Relaxed structures: I4/mcm Pt3Ge(101) on P212121 BeO2H2(101)

3 cells of Pt3Ge(101) on 2 of BeO2H2(101), with [13-1] along [010]; the film is strained by −1.3% and −5.0% in the plane and +4.8% along its normal. The learned potential PET-MAD placed the film on the substrate, for up to three pairs of terminations. DFT then relaxed up to 6 Å on each side of the interface, with the rest of the substrate held and the rest of the film rigid, and the same atoms of each slab alone.

The interface (40 Be, 18 Ge, 80 H, 80 O and 54 Pt atoms), relaxed in r2SCAN+rVV10:
272
Lattice="-9.1287 0 0 -4.5644 -8.2491 0 0 0 48" pbc="T T F"
H -8.896 -1.583 7.261
H -4.331 -1.583 7.261
O -9.648 -1.256 7.752
O -5.083 -1.256 7.752
H -6.678 -3.311 7.997
H -2.113 -3.311 7.997
H -9.415 -8.075 8.252
H -4.851 -8.075 8.252
O -9.454 -7.238 8.838
O -4.889 -7.238 8.838
H -9.573 -4.405 8.948
H -5.009 -4.405 8.948
O -6.453 -3.255 8.928
O -1.889 -3.255 8.928
O -8.662 -4.707 9.117
O -4.098 -4.707 9.117
Be -10.058 -1.898 9.129
Be -5.494 -1.898 9.129
Be -8.407 -6.216 9.217
Be -3.843 -6.216 9.217
Be -7.779 -3.544 9.848
Be -3.214 -3.544 9.848
H -7.346 -1.025 9.816
H -2.782 -1.025 9.816
O -8.753 -2.26 10.041
O -4.188 -2.26 10.041
O -6.407 -0.826 9.976
O -1.843 -0.826 9.976
Be -10.461 -7.551 10.057
Be -5.897 -7.551 10.057
O -11.749 -6.557 10.139
O -7.185 -6.557 10.139
H -11.599 -5.753 10.675
H -7.035 -5.753 10.675
H -8.848 -2.106 10.997
H -4.283 -2.106 10.997
H -13.206 -7.406 11.265
H -8.642 -7.406 11.265
O -7.305 -4.049 11.322
O -2.74 -4.049 11.322
O -9.586 -7.307 11.453
O -5.022 -7.307 11.453
H -10.928 -4.025 11.569
H -6.364 -4.025 11.569
H -6.522 -1.029 11.757
H -1.957 -1.029 11.757
H -9.448 -5.563 12.021
H -4.884 -5.563 12.021
O -9.541 -4.76 12.565
O -4.977 -4.76 12.565
Be -8.212 -3.847 12.673
Be -3.648 -3.847 12.673
O -6.434 -0.881 12.721
O -1.87 -0.881 12.721
O -8.674 -2.293 12.843
O -4.11 -2.293 12.843
Be -10.045 -7.802 12.94
Be -5.481 -7.802 12.94
H -9.62 -2.056 12.934
H -5.056 -2.056 12.934
H -11.902 -6.915 13.601
H -7.338 -6.915 13.601
Be -7.763 -1.17 13.594
Be -3.199 -1.17 13.594
O -10.956 -6.678 13.691
O -6.392 -6.678 13.691
O -13.28 -8.09 13.813
O -8.716 -8.09 13.813
Be -10.494 -5.124 13.861
Be -5.93 -5.124 13.861
O -7.259 -4.211 13.969
O -2.695 -4.211 13.969
H -7.178 -3.396 14.508
H -2.614 -3.396 14.508
H -13.361 -7.947 14.779
H -8.797 -7.947 14.779
H -8.637 -4.9 14.944
H -4.073 -4.9 14.944
O -7.301 -1.672 15.075
O -2.737 -1.672 15.075
O -9.583 -4.918 15.197
O -5.019 -4.918 15.197
H -6.355 -1.69 15.328
H -1.791 -1.69 15.328
H -11.079 -6.893 15.493
H -6.515 -6.893 15.493
H -9.461 -3.195 15.764
H -4.896 -3.195 15.764
O -9.541 -2.379 16.303
O -4.977 -2.379 16.303
Be -8.212 -1.466 16.411
Be -3.648 -1.466 16.411
O -10.998 -6.749 16.459
O -6.434 -6.749 16.459
O -13.238 -8.161 16.581
O -8.674 -8.161 16.581
H -9.62 -7.924 16.672
H -5.056 -7.924 16.672
Be -10.045 -5.42 16.678
Be -5.481 -5.42 16.678
Be -12.328 -7.038 17.332
Be -7.763 -7.038 17.332
H -7.338 -4.534 17.338
H -2.773 -4.534 17.338
O -10.956 -4.297 17.429
O -6.392 -4.297 17.429
O -8.716 -5.709 17.551
O -4.152 -5.709 17.551
Be -10.494 -2.743 17.599
Be -5.93 -2.743 17.599
O -7.259 -1.83 17.707
O -2.695 -1.83 17.707
H -7.178 -1.014 18.246
H -2.614 -1.014 18.246
H -8.797 -5.566 18.517
H -4.232 -5.566 18.517
H -8.637 -2.519 18.682
H -4.073 -2.519 18.682
O -11.866 -7.54 18.813
O -7.301 -7.54 18.813
O -9.583 -2.537 18.935
O -5.019 -2.537 18.935
H -10.92 -7.558 19.066
H -6.355 -7.558 19.066
H -11.079 -4.512 19.23
H -6.515 -4.512 19.23
H -9.461 -0.814 19.502
H -4.896 -0.814 19.502
O -9.541 -8.247 20.041
O -4.977 -8.247 20.041
Be -12.776 -7.334 20.148
Be -8.212 -7.334 20.148
O -10.998 -4.368 20.197
O -6.434 -4.368 20.197
O -8.674 -5.78 20.319
O -4.11 -5.78 20.319
H -9.62 -5.543 20.41
H -5.056 -5.543 20.41
Be -10.045 -3.039 20.416
Be -5.481 -3.039 20.416
Be -7.763 -4.657 21.07
Be -3.199 -4.657 21.07
H -7.338 -2.153 21.076
H -2.773 -2.153 21.076
O -6.392 -1.916 21.167
O -1.827 -1.916 21.167
O -8.716 -3.328 21.288
O -4.152 -3.328 21.288
Be -5.93 -0.362 21.337
Be -1.366 -0.362 21.337
O -11.824 -7.698 21.445
O -7.259 -7.698 21.445
H -11.734 -6.897 21.994
H -7.181 -6.903 22
H -8.815 -3.184 22.251
H -4.245 -3.201 22.258
H -8.641 -0.209 22.459
H -4.085 -0.196 22.466
O -11.872 -5.159 22.56
O -7.313 -5.126 22.58
H -6.36 -5.085 22.75
O -5.029 -0.163 22.696
O -0.459 -0.19 22.69
H -10.932 -5.06 22.761
H -6.597 -2.09 22.941
H -2.029 -2.114 22.949
H -4.757 -6.768 23.31
H -9.291 -6.723 23.424
O -4.91 -5.964 23.85
O -1.965 -1.97 23.91
O -6.545 -1.944 23.903
O -9.437 -5.92 23.964
Be -3.638 -4.951 23.956
Be -8.184 -4.895 23.972
O -4.177 -3.427 24.019
O -8.731 -3.389 24.076
H -9.678 -3.21 24.223
H -5.117 -3.218 24.15
Be -5.54 -0.68 24.165
Be -0.99 -0.698 24.155
O -6.461 -7.794 24.841
Be -6.09 -6.324 24.797
Be -3.267 -2.322 24.835
Be -7.85 -2.231 24.816
O -10.99 -7.756 24.855
Be -10.685 -6.263 24.862
H -7.365 -8.095 25.057
O -8.828 -0.969 25.114
O -4.239 -1.01 25.091
H -11.867 -8.048 25.153
O -11.763 -5.246 25.182
O -7.087 -5.209 25.155
H -2.541 -4.364 25.703
H -6.562 -3.411 26.032
H -4.49 -0.99 26.035
H -7.45 -5.33 26.065
H -9.054 -0.861 26.054
O -2.734 -2.97 26.173
O -7.164 -2.673 26.213
H -1.946 -2.593 26.59
Ge -7.518 -2.799 28.081
Pt -7.519 -5.942 28.274
Ge -12.037 -5.661 28.381
Ge -2.854 -0.098 28.389
Pt -4.929 -6.914 28.506
Pt -9.478 -4.148 28.526
Pt -9.992 -6.942 28.596
Pt -5.5 -4.132 28.57
Pt -4.884 -1.361 28.563
Pt -0.865 -1.469 28.674
Pt -2.959 -3.244 28.89
Pt -7.479 -0.477 28.877
Ge -6.282 -5.605 30.434
Pt -10.848 -5.329 30.689
Pt -6.27 -2.549 30.722
Pt -6.278 -8.017 30.761
Ge -1.672 -2.902 30.965
Ge -6.227 -0.135 30.998
Pt -12.891 -7.076 31.125
Pt -8.291 -4.341 31.075
Pt -3.751 -1.573 31.131
Pt -8.761 -7.089 31.167
Pt -4.276 -4.397 31.219
Pt -8.781 -1.624 31.214
Pt -6.412 -4.171 33.136
Pt -10.932 -6.863 33.177
Ge -8.911 -5.547 33.176
Pt -11.387 -4.146 33.245
Ge -4.427 -2.815 33.22
Pt -1.831 -1.403 33.189
Ge -8.978 -0.045 33.216
Pt -6.818 -6.931 33.304
Pt -6.818 -1.404 33.267
Pt -4.339 -5.861 33.64
Pt -8.904 -3.111 33.64
Pt -4.339 -0.361 33.64
Pt -12.367 -8.028 35.385
Pt -7.802 -5.279 35.385
Pt -3.238 -2.529 35.385
Pt -9.864 -6.99 35.783
Ge -3.176 -5.609 35.834
Pt -5.299 -4.24 35.783
Ge -7.74 -2.859 35.834
Pt -9.864 -1.49 35.783
Ge -3.176 -0.11 35.834
Pt -5.756 -7.015 35.868
Pt -10.32 -4.265 35.868
Pt -5.756 -1.515 35.868
Pt -7.886 -6.755 37.847
Pt -3.322 -4.006 37.847
Pt -7.886 -1.256 37.847
Pt -3.789 -6.795 37.939
Pt -8.354 -4.046 37.939
Pt -3.789 -1.296 37.939
Ge -10.429 -8.204 37.979
Ge -5.865 -5.455 37.979
Ge -10.429 -2.705 37.979
Pt -10.396 -5.799 38.383
Pt -5.832 -3.049 38.383
Pt -1.268 -0.299 38.383
Pt -9.377 -7.93 40.193
Pt -4.813 -5.181 40.193
Pt -9.377 -2.431 40.193
Pt -6.854 -6.939 40.398
Pt -11.419 -4.189 40.398
Pt -6.854 -1.439 40.398
Pt -11.938 -6.979 40.508
Pt -7.374 -4.229 40.508
Pt -2.81 -1.479 40.508
Ge -9.386 -5.52 40.728
Ge -4.822 -2.77 40.728
Ge -0.258 -0.021 40.728

The strained slab of I4/mcm Pt3Ge(101) alone (18 Ge and 54 Pt atoms), relaxed in r2SCAN+rVV10:
72
Lattice="-9.1287 0 0 -4.5644 -8.2491 0 0 0 25.92" pbc="T T F"
Pt -7.442 -5.943 6.734
Ge -11.985 -5.646 6.897
Ge -7.444 -2.827 6.875
Ge -2.837 -0.109 6.911
Pt -4.879 -6.931 7.073
Pt -9.424 -4.17 7.096
Pt -5.404 -4.169 7.052
Pt -4.849 -1.402 7.106
Pt -9.915 -6.94 7.165
Pt -0.825 -1.471 7.234
Pt -2.88 -3.241 7.404
Pt -7.415 -0.437 7.379
Ge -6.322 -5.668 8.896
Pt -10.878 -5.379 9.229
Pt -6.304 -2.627 9.222
Pt -6.309 -8.073 9.306
Pt -8.308 -4.406 9.627
Ge -1.715 -2.961 9.558
Ge -6.267 -0.207 9.56
Pt -8.796 -7.153 9.72
Pt -12.919 -7.131 9.674
Pt -3.792 -1.623 9.666
Pt -4.322 -4.463 9.753
Pt -8.814 -1.683 9.751
Pt -10.98 -6.923 11.725
Ge -8.955 -5.614 11.72
Pt -6.458 -4.235 11.69
Pt -1.887 -1.466 11.736
Pt -6.865 -6.999 11.842
Pt -11.446 -4.216 11.797
Ge -4.475 -2.879 11.753
Pt -6.873 -1.473 11.803
Ge -9.029 -0.108 11.753
Pt -4.396 -5.928 12.184
Pt -8.96 -3.178 12.184
Pt -4.396 -0.429 12.184
Pt -12.423 -8.096 13.928
Pt -7.859 -5.346 13.928
Pt -3.295 -2.596 13.928
Pt -9.92 -7.057 14.327
Pt -5.356 -4.307 14.327
Pt -9.92 -1.558 14.327
Pt -5.812 -7.082 14.412
Ge -3.233 -5.676 14.378
Pt -10.377 -4.332 14.412
Ge -7.797 -2.926 14.378
Pt -5.812 -1.583 14.412
Ge -3.233 -0.177 14.378
Pt -7.943 -6.823 16.391
Pt -3.378 -4.073 16.391
Pt -7.943 -1.323 16.391
Pt -3.846 -6.863 16.483
Ge -5.922 -5.522 16.523
Pt -8.411 -4.113 16.483
Ge -10.486 -2.772 16.523
Pt -3.846 -1.363 16.483
Ge -5.922 -0.022 16.523
Pt -10.453 -5.866 16.927
Pt -5.889 -3.116 16.927
Pt -1.324 -0.367 16.927
Pt -9.434 -7.998 18.736
Pt -4.87 -5.248 18.736
Pt -9.434 -2.498 18.736
Pt -6.911 -7.006 18.942
Pt -11.476 -4.256 18.942
Pt -6.911 -1.507 18.942
Pt -11.995 -7.046 19.052
Pt -7.431 -4.296 19.052
Pt -2.866 -1.547 19.052
Ge -9.443 -5.587 19.272
Ge -4.879 -2.838 19.272
Ge -0.315 -0.088 19.272
